Relaxed point defects in Tb6HgSe4 (C2/m)

Each is one defect in a periodic cell, named by the atoms that it adds and removes. Nearby atoms may have rearranged, and its site needn't be the most stable one. Unless it was free, the lattice is the bulk crystal's, which may come from another functional.

One Se vacancy (Hg5Se19Tb30), relaxed in r2SCAN+rVV10:
54
Lattice="-9.3328 0 6.6334 1.234 -6.2119 -13.171 -2.468 0 26.3419" pbc="T T T"
Hg 0.082 -6.177 -9.925
Tb -2.342 -6.196 -8.199
Se -1.119 -4.169 -6.563
Tb -6.835 -6.178 -4.978
Tb -3.471 -4.124 -4.925
Se -5.787 -4.129 -3.236
Tb -8.119 -4.089 -1.581
Tb -1.145 -4.105 -1.603
Se -3.493 -4.161 0.021
Se 0 -2.03 0
Tb -2.345 -2.084 1.619
Tb -5.83 -4.105 1.659
Hg -4.666 -6.207 3.317
Se -1.183 -4.11 3.281
Se -4.666 -2.082 3.317
Se -8.15 -4.11 3.352
Tb -3.503 -4.105 4.974
Tb -6.988 -2.084 5.014
Se -5.84 -4.161 6.612
Se -2.354 -2.026 6.583
Tb -8.188 -4.105 8.236
Tb -1.214 -4.089 8.215
Tb -4.693 -2.088 8.226
Tb -1.095 0 8.212
Se -3.546 -4.129 9.869
Se -7.031 -2.074 9.892
Hg -3.504 -0.03 9.938
Tb -2.498 -6.178 11.611
Tb -5.862 -4.124 11.559
Tb -2.358 -2.179 11.59
Tb -9.352 -2.092 11.582
Tb -5.961 -0.006 11.587
Se -8.214 -4.169 13.196
Se -4.738 -2.045 13.177
Tb -3.57 -4.11 14.746
Tb -6.991 -6.196 14.833
Tb -7.065 -2.103 14.821
Tb -3.46 -0.018 14.772
Se -5.9 -4.104 16.488
Se -9.381 -2.103 16.518
Se -2.42 -2.103 16.458
Hg -9.415 -6.177 16.559
Tb -8.231 -4.11 18.229
Tb -4.736 -2.103 18.154
Tb -8.34 -0.018 18.204
Se -7.063 -2.045 19.798
Tb -9.443 -2.179 21.385
Tb -2.449 -2.092 21.393
Tb -5.84 -0.006 21.389
Hg -8.297 -0.03 23.038
Se -4.769 -2.074 23.084
Tb -7.108 -2.088 24.749
Tb -10.705 0 24.764
Se -9.447 -2.026 26.392
